Relaxed structures from a DFT study of an O vacancy holding one H in amorphous In-Ga oxide (In:Ga = 3:1)

They can include metastable forms and reference structures, such as a clean host or a free molecule. Learned potentials proposed many of the starting structures, and made any amorphous part.

A periodic cell (Ga18HIn54O107, charge +1), relaxed in r2SCAN:
180
Lattice="13.2113 0 0 0 13.2113 0 0 0 13.2113" pbc="T T T"
In 5.155 2.689 0.081
In 6.263 7.622 0.203
O 1.831 12.123 0.163
O 12.417 11.501 0.273
O 11.664 1.117 0.424
O 1.046 1.476 0.614
O 9.549 3.543 0.639
O 3.114 3.63 0.585
O 12.003 8.714 0.644
In 8.512 9.992 0.644
In 7.811 0.461 0.748
In 5.438 11.141 0.788
O 7.748 6.123 0.86
O 1.535 6.981 1.122
In 2.808 0.384 1.262
O 12.006 5.619 1.287
In 0.823 10.655 1.304
O 5.919 4.094 1.386
In 3.293 8.251 1.358
In 10.879 12.418 1.354
O 7.339 11.698 1.562
Ga 12.913 1.682 1.879
O 5.051 7.046 1.886
O 7.606 8.463 1.869
O 6.63 1.607 2.031
H 10.034 7.24 2.019
O 4.825 9.625 1.962
Ga 0.277 6.277 2.24
O 4.417 12.448 2.159
O 9.29 0.209 2.251
Ga 2.666 3.456 2.314
In 10.654 4.412 2.326
O 9.81 10.595 2.266
Ga 5.093 5.335 2.478
Ga 8.479 6.747 2.462
In 11.254 9.116 2.644
O 2.262 9.883 2.631
O 12.218 0.16 2.841
O 3.656 1.851 2.753
O 11.692 2.723 2.847
In 7.286 3.361 3.023
O 1.111 2.653 3.062
O 3.395 4.948 3.064
O 8.798 4.894 3.051
O 12.839 10.428 3.09
O 12.775 7.701 3.208
O 1.784 12.807 3.193
Ga 8.508 11.839 3.303
In 6.175 8.902 3.367
In 5.445 0.611 3.463
O 0.752 5.336 3.767
In 3.352 11.343 3.763
O 6.16 4.906 3.935
In 10.635 1.073 4.106
O 8.186 7.264 4.23
In 1.086 8.954 4.163
In 0.025 12.115 4.226
O 8.866 2.382 4.278
O 2.867 7.825 4.264
In 2.352 1.317 4.35
O 11.254 5.027 4.398
O 7.108 12.73 4.356
O 7.846 10.09 4.46
O 9.88 12.284 4.486
In 13.013 3.605 4.609
O 10.687 8.65 4.624
O 4.932 10.38 4.736
O 6.014 2.195 4.822
In 2.548 5.81 4.824
O 5.663 7.661 4.913
O 3.906 0.004 5.013
In 11.893 6.94 5.032
Ga 8.936 8.695 5.116
O 1.471 10.852 5.25
In 9.765 3.922 5.518
In 6.884 6.126 5.509
O 11.45 2.519 5.615
O 3.097 3.809 5.554
In 7.71 1.199 5.748
O 12.127 12.991 5.697
O 1.101 1.981 5.806
Ga 4.863 3.252 5.809
O 0.437 7.774 5.792
In 4.166 8.63 5.841
In 6.67 11.128 5.938
O 8.716 5.51 6.506
In 10.281 12.014 6.477
O 0.564 4.497 6.562
O 5.843 4.554 6.62
O 3.215 6.666 6.743
O 9.438 0.629 6.789
O 8.486 2.879 7.024
O 11.331 6.295 6.964
O 8.931 8.371 6.953
O 6.345 13.066 6.957
In 12.73 1.221 7.083
Ga 1.98 3.269 7.12
In 4.285 0.129 7.15
O 4.177 2.163 7.233
O 5.684 9.75 7.31
In 1.416 10.963 7.343
O 2.99 9.33 7.4
O 8.338 11.219 7.446
In 1.544 7.855 7.518
O 6.377 6.817 7.678
Ga 9.704 6.823 7.71
Ga 12.681 5.335 7.759
O 11.263 10.883 7.816
O 3.241 11.799 7.871
In 4.589 5.673 7.997
In 7.638 4.452 8.133
O 0.479 12.696 8.197
Ga 9.604 1.813 8.291
O 1.042 2.145 8.423
Ga 6.519 8.462 8.392
O 0.358 9.457 8.408
O 2.965 4.233 8.514
O 11.424 1.804 8.584
In 9.6 9.812 8.573
Ga 4.181 10.319 8.711
O 0.559 6.507 8.757
In 7.236 12.591 8.841
O 11.904 4.499 9.139
O 5.882 4.28 9.219
O 8.888 5.919 9.181
O 10.508 7.914 9.214
In 4.406 2.683 9.329
Ga 1.576 0.416 9.524
O 8.827 0.608 9.509
O 5.371 11.635 9.492
O 8.825 3.209 9.583
O 7.859 9.002 9.595
In 12.485 11.326 9.612
O 3.388 0.818 9.66
O 6.054 1.268 9.723
O 5.248 8.818 9.745
In 12.542 8.048 9.779
In 12.809 2.784 10.022
O 4.09 6.312 10.016
In 2.053 5.493 10.106
O 3.043 9.743 10.155
In 10.233 4.578 10.321
O 10.429 10.623 10.347
O 1.192 12.077 10.625
In 8.713 7.435 10.792
Ga 3.728 8.064 10.83
O 7.663 11.886 10.818
In 7.655 1.979 10.911
In 6.362 10.278 10.872
O 11.751 12.882 10.907
O 0.877 1.415 11.021
O 1.933 7.371 10.975
In 9.682 12.533 11.041
In 4.866 0.088 11.107
O 1.072 4.046 11.081
In 5.627 5.161 11.09
O 12.917 9.632 11.115
O 11.251 3.125 11.439
O 4.283 3.507 11.352
O 6.825 6.779 11.528
O 12.318 6.901 11.579
In 2.486 10.894 11.738
O 7.111 3.797 12.016
O 9.579 5.718 11.97
O 4.588 11.467 12.135
In 2.192 2.697 12.192
O 9.093 1.117 12.331
In 11.222 10.039 12.265
In 0.069 13.177 12.342
O 6.365 1.031 12.482
O 9.578 8.514 12.478
In 0.691 7.864 12.561
O 4.303 7.977 12.6
O 3.692 1.153 12.689
Ga 10.485 2.264 12.824
O 6.711 9.676 12.811
O 9.736 11.497 12.95
Ga 8.306 4.734 13.056
In 10.95 6.921 13.149
O 1.918 9.432 13.175

A periodic cell (Ga18HIn54O107, charge +1), relaxed in HSE06:
180
Lattice="13.2113 0 0 0 13.2113 0 0 0 13.2113" pbc="T T T"
In 5.111 2.727 0.033
In 6.258 7.63 0.196
O 1.841 12.114 0.186
O 12.425 11.499 0.285
O 11.659 1.11 0.421
O 1.039 1.456 0.625
O 3.062 3.636 0.582
O 9.576 3.563 0.611
O 11.979 8.728 0.647
In 8.514 9.989 0.65
In 7.798 0.481 0.765
In 5.446 11.138 0.799
O 7.713 6.106 0.855
O 1.54 6.994 1.125
In 2.814 0.378 1.263
O 12.015 5.64 1.287
In 3.302 8.258 1.329
In 0.831 10.654 1.31
In 10.879 12.414 1.341
O 5.889 4.039 1.393
O 7.342 11.711 1.547
O 5.014 7.011 1.828
Ga 12.905 1.67 1.879
O 7.593 8.459 1.861
H 10.02 7.213 1.977
O 4.847 9.607 1.953
O 6.683 1.588 2.109
O 9.303 0.201 2.242
Ga 0.286 6.288 2.247
O 4.418 12.444 2.172
Ga 2.659 3.443 2.318
In 10.673 4.425 2.307
O 9.806 10.6 2.275
Ga 8.463 6.73 2.447
Ga 5.092 5.319 2.457
In 11.268 9.129 2.639
O 2.27 9.875 2.633
O 3.634 1.833 2.752
O 11.688 2.729 2.821
O 12.207 0.159 2.85
In 7.296 3.369 3.02
O 8.817 4.881 3.011
O 1.102 2.648 3.071
O 3.416 4.909 3.09
O 12.852 10.43 3.09
O 12.785 7.708 3.212
O 1.775 12.795 3.211
Ga 8.522 11.859 3.305
In 6.189 8.921 3.375
In 5.444 0.611 3.475
O 0.768 5.332 3.767
In 3.347 11.34 3.763
O 6.2 4.932 3.893
In 10.619 1.092 4.064
O 8.177 7.255 4.214
In 1.091 8.954 4.17
In 0.017 12.108 4.232
In 2.332 1.304 4.343
O 8.862 2.389 4.289
O 2.853 7.82 4.308
O 11.261 5.022 4.4
O 7.111 12.721 4.366
O 7.846 10.08 4.469
O 9.877 12.322 4.504
In 13.01 3.607 4.608
O 10.677 8.62 4.586
O 4.926 10.386 4.738
In 2.566 5.799 4.822
O 6.001 2.18 4.855
O 5.662 7.673 4.9
O 3.897 0.01 5.001
In 11.891 6.939 5.027
Ga 8.936 8.676 5.102
O 1.465 10.847 5.26
In 9.776 3.913 5.518
In 6.874 6.129 5.494
O 11.451 2.496 5.576
O 3.099 3.808 5.594
In 7.714 1.197 5.745
O 12.159 12.953 5.734
O 1.108 1.975 5.81
O 0.409 7.795 5.793
In 4.172 8.636 5.841
Ga 4.855 3.227 5.852
In 6.688 11.12 5.947
O 8.707 5.502 6.49
In 10.287 12.035 6.488
O 0.536 4.479 6.578
O 5.834 4.564 6.599
O 3.204 6.655 6.747
O 9.397 0.612 6.825
O 8.957 8.368 6.937
O 8.508 2.883 7.021
O 11.326 6.285 6.955
O 6.35 13.049 6.964
In 4.3 0.11 7.107
In 12.744 1.209 7.084
Ga 1.961 3.276 7.131
O 4.199 2.131 7.266
O 5.688 9.758 7.309
O 3.002 9.326 7.402
In 1.428 10.965 7.35
In 1.541 7.861 7.492
O 8.337 11.214 7.456
O 6.355 6.831 7.659
Ga 9.706 6.822 7.704
Ga 12.675 5.348 7.772
O 11.245 10.899 7.83
O 3.251 11.81 7.87
In 4.586 5.67 7.984
In 7.647 4.447 8.114
O 0.491 12.682 8.23
Ga 9.598 1.807 8.303
O 1.034 2.139 8.426
Ga 6.509 8.464 8.391
O 0.372 9.454 8.388
O 2.972 4.225 8.52
O 11.425 1.815 8.557
In 9.598 9.81 8.571
Ga 4.186 10.33 8.718
O 0.566 6.524 8.753
In 7.238 12.589 8.847
O 5.888 4.277 9.188
O 11.902 4.516 9.156
O 8.891 5.916 9.169
O 10.515 7.915 9.204
In 4.406 2.677 9.345
O 8.818 0.61 9.531
O 5.377 11.633 9.508
Ga 1.573 0.418 9.555
O 8.817 3.204 9.578
O 7.861 8.985 9.582
In 12.468 11.335 9.614
O 3.37 0.845 9.733
O 5.254 8.833 9.747
O 6.049 1.27 9.76
In 12.541 8.064 9.764
In 12.802 2.793 10.01
O 4.104 6.315 10.003
In 2.072 5.493 10.099
O 3.058 9.757 10.171
In 10.218 4.566 10.314
O 10.401 10.623 10.346
O 1.196 12.088 10.666
In 8.718 7.438 10.785
Ga 3.738 8.069 10.823
O 7.661 11.881 10.814
In 7.654 1.982 10.924
In 6.372 10.279 10.872
O 11.735 12.854 10.924
O 0.833 1.42 11.033
In 5.663 5.169 11.049
O 1.96 7.352 10.986
In 9.669 12.519 11.05
In 4.865 0.102 11.13
O 1.095 4.037 11.054
O 12.887 9.658 11.074
O 11.235 3.107 11.416
O 4.309 3.543 11.35
O 6.833 6.785 11.527
O 12.335 6.946 11.586
In 2.498 10.902 11.75
O 7.143 3.822 11.986
O 9.598 5.734 11.954
In 2.145 2.685 12.209
O 4.586 11.499 12.165
O 9.079 1.112 12.347
In 11.221 10.038 12.253
In 0.062 13.158 12.343
O 6.352 1.071 12.514
O 9.579 8.513 12.468
In 0.718 7.846 12.557
O 4.314 8.026 12.589
O 3.673 1.178 12.699
Ga 10.485 2.256 12.814
O 6.721 9.685 12.807
Ga 8.326 4.75 13.04
O 9.747 11.476 12.954
In 10.96 6.939 13.142
O 1.897 9.436 13.166

A periodic cell (Ga18HIn54O107, charge +1), relaxed in r2SCAN:
180
Lattice="13.2113 0 0 0 13.2113 0 0 0 13.2113" pbc="T T T"
In 10.667 7.021 0.037
In 5.149 2.682 0.067
In 6.269 7.631 0.178
O 1.822 12.12 0.171
O 12.412 11.51 0.28
O 11.661 1.123 0.418
O 1.043 1.481 0.629
O 9.546 3.549 0.61
O 3.095 3.64 0.572
In 8.499 10.036 0.604
In 7.81 0.468 0.742
O 11.969 8.754 0.661
In 5.43 11.158 0.779
O 7.62 6.045 0.865
O 1.651 6.958 1.127
In 2.8 0.385 1.265
In 3.326 8.306 1.343
In 0.815 10.662 1.319
In 10.872 12.433 1.348
O 5.837 4.055 1.438
O 7.334 11.71 1.547
O 12.221 5.589 1.572
O 7.68 8.446 1.782
Ga 12.908 1.682 1.882
O 5.079 7.08 1.912
O 6.621 1.594 2.031
H 11.752 6.349 1.973
O 4.867 9.641 1.98
O 9.287 0.22 2.248
O 9.808 10.617 2.248
O 4.409 12.457 2.158
Ga 2.678 3.454 2.302
In 10.575 4.333 2.343
Ga 8.584 6.714 2.333
Ga 0.629 6.281 2.426
Ga 5.053 5.356 2.473
In 11.274 9.15 2.639
O 2.275 9.899 2.642
O 12.221 0.157 2.836
O 3.655 1.868 2.761
O 11.677 2.699 2.854
O 3.313 5.018 3.017
O 1.099 2.712 3.07
In 7.214 3.35 3.054
O 8.736 4.853 3.079
O 12.851 10.441 3.124
O 12.858 7.696 3.18
O 1.789 12.837 3.197
In 6.231 8.816 3.323
Ga 8.511 11.834 3.287
In 5.449 0.597 3.464
In 3.36 11.361 3.774
O 6.036 4.873 3.978
O 0.786 5.412 4.02
In 10.636 1.063 4.12
O 8.143 7.263 4.104
In 1.096 9.001 4.203
In 0.037 12.147 4.235
O 8.868 2.367 4.282
O 2.852 7.831 4.316
O 7.114 12.717 4.35
In 2.359 1.345 4.357
O 11.25 5.008 4.37
O 7.851 10.065 4.425
O 10.681 8.55 4.543
O 9.877 12.276 4.48
In 13.014 3.604 4.647
O 4.93 10.397 4.743
O 6.029 2.185 4.823
In 2.669 5.805 4.906
O 5.663 7.666 4.928
O 3.911 0.021 5.013
In 11.963 6.902 5.01
Ga 8.935 8.648 5.05
O 1.491 10.904 5.259
In 9.758 3.917 5.515
In 6.883 6.114 5.47
O 11.449 2.526 5.631
O 3.123 3.795 5.562
In 7.721 1.183 5.747
O 12.114 13.018 5.688
O 1.103 1.984 5.817
Ga 4.89 3.245 5.822
O 0.366 7.918 5.849
In 4.179 8.673 5.849
In 6.677 11.111 5.912
O 8.702 5.517 6.459
In 10.273 12.013 6.47
O 0.557 4.468 6.625
O 5.854 4.552 6.641
O 9.449 0.635 6.79
O 3.213 6.689 6.802
O 11.333 6.25 6.928
O 8.96 8.361 6.891
O 6.347 13.056 6.947
O 8.482 2.884 7.029
In 4.289 0.116 7.147
In 12.717 1.229 7.096
Ga 1.982 3.259 7.146
O 4.184 2.153 7.239
O 5.668 9.758 7.301
O 2.973 9.351 7.402
In 1.401 10.978 7.351
O 8.334 11.214 7.425
In 1.517 7.891 7.546
O 6.373 6.816 7.679
Ga 9.713 6.816 7.662
Ga 12.673 5.337 7.786
O 11.268 10.867 7.777
O 3.22 11.817 7.901
In 4.593 5.678 8.024
In 7.623 4.463 8.124
O 0.456 12.705 8.2
Ga 9.59 1.825 8.294
O 1.036 2.135 8.439
Ga 6.483 8.465 8.382
O 2.964 4.231 8.526
O 0.353 9.496 8.466
In 9.605 9.802 8.536
O 11.41 1.83 8.592
Ga 4.152 10.318 8.728
O 0.539 6.532 8.783
In 7.227 12.577 8.83
O 8.891 5.917 9.127
O 5.873 4.29 9.236
O 11.907 4.528 9.182
O 10.507 7.905 9.182
In 4.4 2.679 9.333
Ga 1.562 0.415 9.53
O 8.809 0.611 9.497
O 7.843 9.013 9.546
O 5.353 11.633 9.496
O 8.8 3.215 9.596
In 12.486 11.302 9.599
O 3.368 0.83 9.682
O 6.036 1.258 9.719
O 5.216 8.824 9.737
In 12.512 8.02 9.851
In 12.797 2.787 10.032
O 4.048 6.325 10.036
In 2.033 5.493 10.122
O 3.002 9.719 10.163
In 10.215 4.586 10.324
O 10.438 10.627 10.309
O 1.183 12.073 10.626
In 8.678 7.435 10.72
O 7.669 11.865 10.794
In 7.631 1.971 10.905
Ga 3.675 8.059 10.854
In 6.351 10.271 10.858
O 11.75 12.874 10.897
O 0.862 1.413 11.032
In 9.681 12.535 11.011
In 4.841 0.076 11.105
O 1.05 4.046 11.092
In 5.595 5.164 11.105
O 1.871 7.344 11.056
O 12.913 9.619 11.145
O 4.254 3.509 11.349
O 11.242 3.136 11.442
O 6.789 6.797 11.49
O 12.155 6.935 11.714
In 2.447 10.87 11.748
O 9.47 5.724 11.915
O 7.046 3.765 12.044
O 4.546 11.462 12.136
In 2.183 2.692 12.187
In 11.21 10.063 12.25
O 9.08 1.12 12.315
In 0.06 13.17 12.341
O 9.494 8.61 12.374
O 6.352 1.007 12.477
In 0.599 7.832 12.643
O 4.301 7.996 12.604
O 3.681 1.154 12.696
Ga 10.477 2.252 12.804
O 6.677 9.701 12.804
O 9.736 11.532 12.93
Ga 8.273 4.721 13.032
O 1.873 9.411 13.193

A periodic cell (Ga18HIn54O107, charge +1), relaxed in HSE06:
180
Lattice="13.2113 0 0 0 13.2113 0 0 0 13.2113" pbc="T T T"
In 5.111 2.722 0.028
In 10.637 7.048 0.026
In 6.269 7.636 0.165
O 1.827 12.112 0.194
O 12.418 11.512 0.29
O 11.657 1.116 0.41
O 1.037 1.465 0.644
O 9.581 3.57 0.58
O 3.047 3.652 0.575
In 8.501 10.037 0.605
O 11.959 8.774 0.659
In 7.795 0.49 0.757
O 7.607 6.036 0.84
In 5.435 11.158 0.795
O 1.663 6.979 1.156
In 2.802 0.381 1.269
In 3.337 8.315 1.327
In 0.818 10.658 1.323
In 10.87 12.428 1.334
O 5.816 4.016 1.439
O 7.337 11.724 1.528
O 12.304 5.534 1.584
H 11.807 6.331 1.842
O 7.68 8.437 1.768
Ga 12.896 1.67 1.881
O 5.069 7.065 1.882
O 4.884 9.632 1.983
O 6.669 1.584 2.101
O 9.294 0.212 2.235
O 4.409 12.458 2.172
Ga 2.674 3.448 2.312
In 10.615 4.355 2.316
Ga 8.55 6.686 2.32
O 9.806 10.62 2.253
Ga 5.062 5.346 2.458
Ga 0.646 6.283 2.455
In 11.29 9.158 2.627
O 2.28 9.896 2.646
O 12.208 0.153 2.842
O 3.631 1.854 2.764
O 11.665 2.697 2.83
In 7.234 3.36 3.049
O 8.769 4.848 3.02
O 1.091 2.712 3.084
O 3.344 4.987 3.052
O 12.862 10.44 3.122
O 12.873 7.698 3.188
O 1.778 12.829 3.218
In 6.243 8.807 3.317
Ga 8.52 11.856 3.283
In 5.446 0.605 3.476
In 3.353 11.364 3.774
O 6.103 4.906 3.932
O 0.817 5.403 4.039
In 10.626 1.081 4.084
O 8.131 7.256 4.084
In 1.103 9 4.21
In 0.026 12.138 4.239
O 8.864 2.378 4.291
In 2.336 1.337 4.352
O 11.262 5.001 4.375
O 2.845 7.831 4.361
O 7.842 10.052 4.426
O 7.112 12.712 4.354
O 10.666 8.515 4.491
O 9.868 12.314 4.493
In 13.016 3.607 4.655
O 4.91 10.418 4.763
O 6.017 2.178 4.854
In 2.688 5.798 4.921
O 5.666 7.685 4.927
O 3.899 0.036 5.004
In 11.958 6.903 5.002
Ga 8.932 8.635 5.029
O 1.478 10.898 5.271
In 9.772 3.908 5.514
In 6.872 6.122 5.465
O 11.45 2.505 5.596
O 3.128 3.793 5.612
In 7.722 1.182 5.739
O 12.135 12.991 5.714
O 1.108 1.984 5.825
O 0.346 7.924 5.844
Ga 4.881 3.213 5.876
In 4.183 8.69 5.851
In 6.687 11.101 5.914
O 8.693 5.508 6.434
In 10.271 12.033 6.475
O 0.529 4.453 6.647
O 5.841 4.564 6.621
O 9.407 0.621 6.818
O 3.196 6.679 6.815
O 11.33 6.247 6.919
O 8.985 8.357 6.866
O 8.502 2.89 7.023
O 6.351 13.038 6.952
In 4.303 0.095 7.106
In 12.728 1.216 7.098
Ga 1.959 3.27 7.163
O 4.214 2.117 7.281
O 5.67 9.763 7.303
O 2.982 9.347 7.412
In 1.415 10.986 7.359
O 8.329 11.207 7.428
In 1.508 7.903 7.525
Ga 9.711 6.814 7.647
O 6.349 6.825 7.668
Ga 12.667 5.356 7.8
O 11.245 10.882 7.782
O 3.232 11.828 7.904
In 4.585 5.675 8.016
In 7.624 4.456 8.1
O 0.467 12.696 8.228
Ga 9.583 1.818 8.302
O 1.027 2.127 8.445
Ga 6.467 8.466 8.383
O 0.359 9.505 8.445
O 2.967 4.222 8.538
In 9.601 9.8 8.529
O 11.409 1.844 8.564
Ga 4.154 10.326 8.742
O 0.541 6.555 8.786
In 7.225 12.572 8.834
O 8.887 5.909 9.1
O 5.873 4.285 9.207
O 11.906 4.545 9.197
O 10.507 7.903 9.171
In 4.396 2.671 9.355
O 8.799 0.609 9.513
O 7.844 8.995 9.53
O 5.356 11.629 9.517
Ga 1.557 0.418 9.561
O 8.786 3.207 9.585
In 12.471 11.301 9.593
O 5.221 8.837 9.746
O 3.348 0.855 9.758
O 6.028 1.256 9.759
In 12.502 8.029 9.85
In 12.792 2.796 10.02
O 4.056 6.327 10.029
In 2.047 5.495 10.125
O 3.017 9.727 10.188
In 10.197 4.567 10.303
O 10.415 10.624 10.302
In 8.678 7.432 10.699
O 1.187 12.082 10.663
O 7.67 11.855 10.784
In 7.63 1.97 10.916
Ga 3.679 8.06 10.859
In 6.361 10.271 10.859
O 11.737 12.84 10.906
O 0.82 1.418 11.047
In 9.671 12.52 11.012
In 4.836 0.09 11.132
O 1.071 4.035 11.069
In 5.629 5.168 11.066
O 1.891 7.322 11.083
O 12.885 9.643 11.101
O 11.22 3.111 11.408
O 4.278 3.542 11.353
O 6.792 6.803 11.483
O 12.163 6.981 11.732
In 2.455 10.88 11.764
O 9.477 5.735 11.872
O 7.075 3.785 12.016
In 2.139 2.683 12.212
In 11.211 10.063 12.236
O 4.54 11.496 12.171
O 9.066 1.114 12.328
In 0.05 13.151 12.338
O 9.486 8.616 12.355
O 6.338 1.046 12.509
O 4.311 8.028 12.605
O 3.665 1.182 12.713
In 0.616 7.809 12.659
Ga 10.477 2.244 12.792
O 6.681 9.71 12.803
O 9.748 11.511 12.928
Ga 8.301 4.732 13.008
O 1.854 9.412 13.188

A periodic cell (Ga18HIn54O107, charge +1), relaxed in r2SCAN:
180
Lattice="13.2113 0 0 0 13.2113 0 0 0 13.2113" pbc="T T T"
In 5.155 2.697 0.074
In 10.861 6.966 0.106
In 6.194 7.571 0.109
O 12.414 11.546 0.249
O 1.826 12.102 0.16
O 11.646 1.167 0.415
In 8.51 10.126 0.459
O 1.04 1.479 0.599
O 3.138 3.631 0.568
O 9.504 3.598 0.633
In 7.801 0.505 0.689
O 12.043 8.793 0.654
In 5.41 11.167 0.774
O 7.725 6.245 0.915
O 1.578 6.972 1.142
In 2.787 0.378 1.255
O 5.973 4.142 1.329
O 12.139 5.57 1.257
In 3.269 8.272 1.349
In 0.776 10.62 1.271
In 10.885 12.471 1.333
O 7.32 11.748 1.441
Ga 12.909 1.713 1.863
O 5.146 7.102 1.931
O 4.817 9.617 1.905
O 6.586 1.616 1.984
O 7.774 8.732 2.011
O 9.265 0.238 2.209
O 9.76 10.627 2.216
O 4.394 12.44 2.161
Ga 2.685 3.475 2.3
In 10.711 4.449 2.279
Ga 0.322 6.266 2.266
Ga 8.762 6.654 2.446
Ga 5.151 5.348 2.461
In 11.228 9.125 2.631
O 2.245 9.904 2.61
O 3.661 1.862 2.74
H 8.299 9.211 2.677
O 12.216 0.181 2.822
O 11.694 2.738 2.849
O 1.121 2.687 3.042
In 7.305 3.322 3.001
O 3.43 4.987 3.01
O 8.842 4.805 3.117
O 12.813 10.44 3.085
O 12.785 7.71 3.191
Ga 8.519 11.909 3.242
O 1.775 12.837 3.192
In 5.434 0.603 3.443
In 6.034 8.801 3.359
O 0.794 5.357 3.809
In 3.32 11.355 3.78
O 6.153 4.841 3.931
In 10.66 1.086 4.122
O 8.173 7.243 4.14
In 1.087 8.962 4.144
O 2.89 7.848 4.245
In 0.02 12.127 4.205
In 2.356 1.342 4.339
O 8.858 2.327 4.273
O 7.098 12.698 4.308
O 11.283 5.043 4.386
O 7.822 10.019 4.456
O 9.876 12.297 4.455
In 13.021 3.626 4.609
O 10.659 8.639 4.609
O 4.908 10.338 4.711
O 6.017 2.165 4.809
In 2.607 5.821 4.8
O 5.636 7.593 4.947
O 3.899 -0.001 4.999
In 11.905 6.953 5.02
Ga 8.91 8.64 5.127
O 1.477 10.866 5.232
O 3.105 3.805 5.519
In 9.75 3.928 5.45
In 6.908 6.081 5.469
O 11.449 2.54 5.611
In 7.709 1.18 5.743
O 12.114 13.012 5.669
O 1.097 1.992 5.794
Ga 4.872 3.243 5.78
O 0.428 7.819 5.781
In 4.162 8.62 5.87
In 6.672 11.095 5.906
In 10.271 12.005 6.447
O 8.728 5.512 6.477
O 0.553 4.492 6.576
O 5.844 4.544 6.601
O 3.201 6.665 6.736
O 9.442 0.623 6.777
O 6.346 13.034 6.927
O 8.481 2.882 7.002
O 11.339 6.316 6.957
O 8.915 8.349 6.957
In 4.288 0.12 7.135
In 12.72 1.231 7.072
Ga 1.973 3.27 7.103
O 4.172 2.154 7.203
O 5.678 9.723 7.298
In 1.413 10.959 7.329
O 2.977 9.316 7.414
O 8.332 11.208 7.427
In 1.516 7.853 7.513
O 6.384 6.792 7.687
Ga 9.717 6.82 7.711
Ga 12.66 5.328 7.761
O 11.26 10.878 7.782
O 3.248 11.782 7.845
In 4.588 5.665 7.973
In 7.645 4.463 8.116
O 0.478 12.699 8.169
Ga 9.597 1.829 8.267
O 1.033 2.147 8.415
Ga 6.516 8.441 8.394
O 0.349 9.461 8.398
O 2.964 4.226 8.489
O 11.414 1.811 8.575
In 9.6 9.817 8.562
Ga 4.173 10.308 8.704
O 0.539 6.507 8.759
In 7.23 12.575 8.829
O 11.882 4.511 9.15
O 5.878 4.263 9.192
O 8.892 5.925 9.168
O 10.509 7.926 9.216
In 4.4 2.671 9.297
Ga 1.568 0.431 9.502
O 8.805 0.618 9.48
O 5.369 11.624 9.475
O 3.385 0.81 9.63
O 8.827 3.224 9.569
O 7.852 9.006 9.589
In 12.486 11.334 9.581
O 6.048 1.255 9.691
O 5.236 8.803 9.745
In 12.544 8.048 9.814
In 12.788 2.788 10.021
O 4.063 6.307 9.995
In 2.038 5.48 10.078
O 3.032 9.732 10.152
In 10.217 4.606 10.349
O 10.432 10.655 10.321
O 1.201 12.096 10.605
In 8.747 7.458 10.781
Ga 3.68 8.047 10.809
O 7.67 11.865 10.825
In 7.636 2.013 10.877
In 6.344 10.272 10.862
O 11.77 12.918 10.861
O 0.882 1.431 11.007
O 1.88 7.355 10.97
In 9.701 12.579 10.99
In 4.851 0.091 11.09
O 1.058 4.054 11.079
In 5.608 5.142 11.054
O 12.934 9.68 11.08
O 4.266 3.49 11.322
O 11.244 3.154 11.444
O 6.838 6.74 11.495
O 12.207 6.982 11.659
In 2.453 10.883 11.725
O 7.099 3.829 12.009
O 9.541 5.766 11.98
O 4.588 11.452 12.107
In 2.196 2.704 12.177
In 11.252 10.06 12.236
O 9.083 1.163 12.292
In 0.072 13.193 12.319
O 6.351 1.062 12.435
O 9.566 8.603 12.454
In 0.663 7.802 12.6
O 4.244 7.896 12.588
O 3.686 1.144 12.685
Ga 10.455 2.315 12.827
O 6.676 9.598 12.808
O 9.784 11.588 12.897
Ga 8.251 4.819 13.066
O 1.896 9.405 13.152
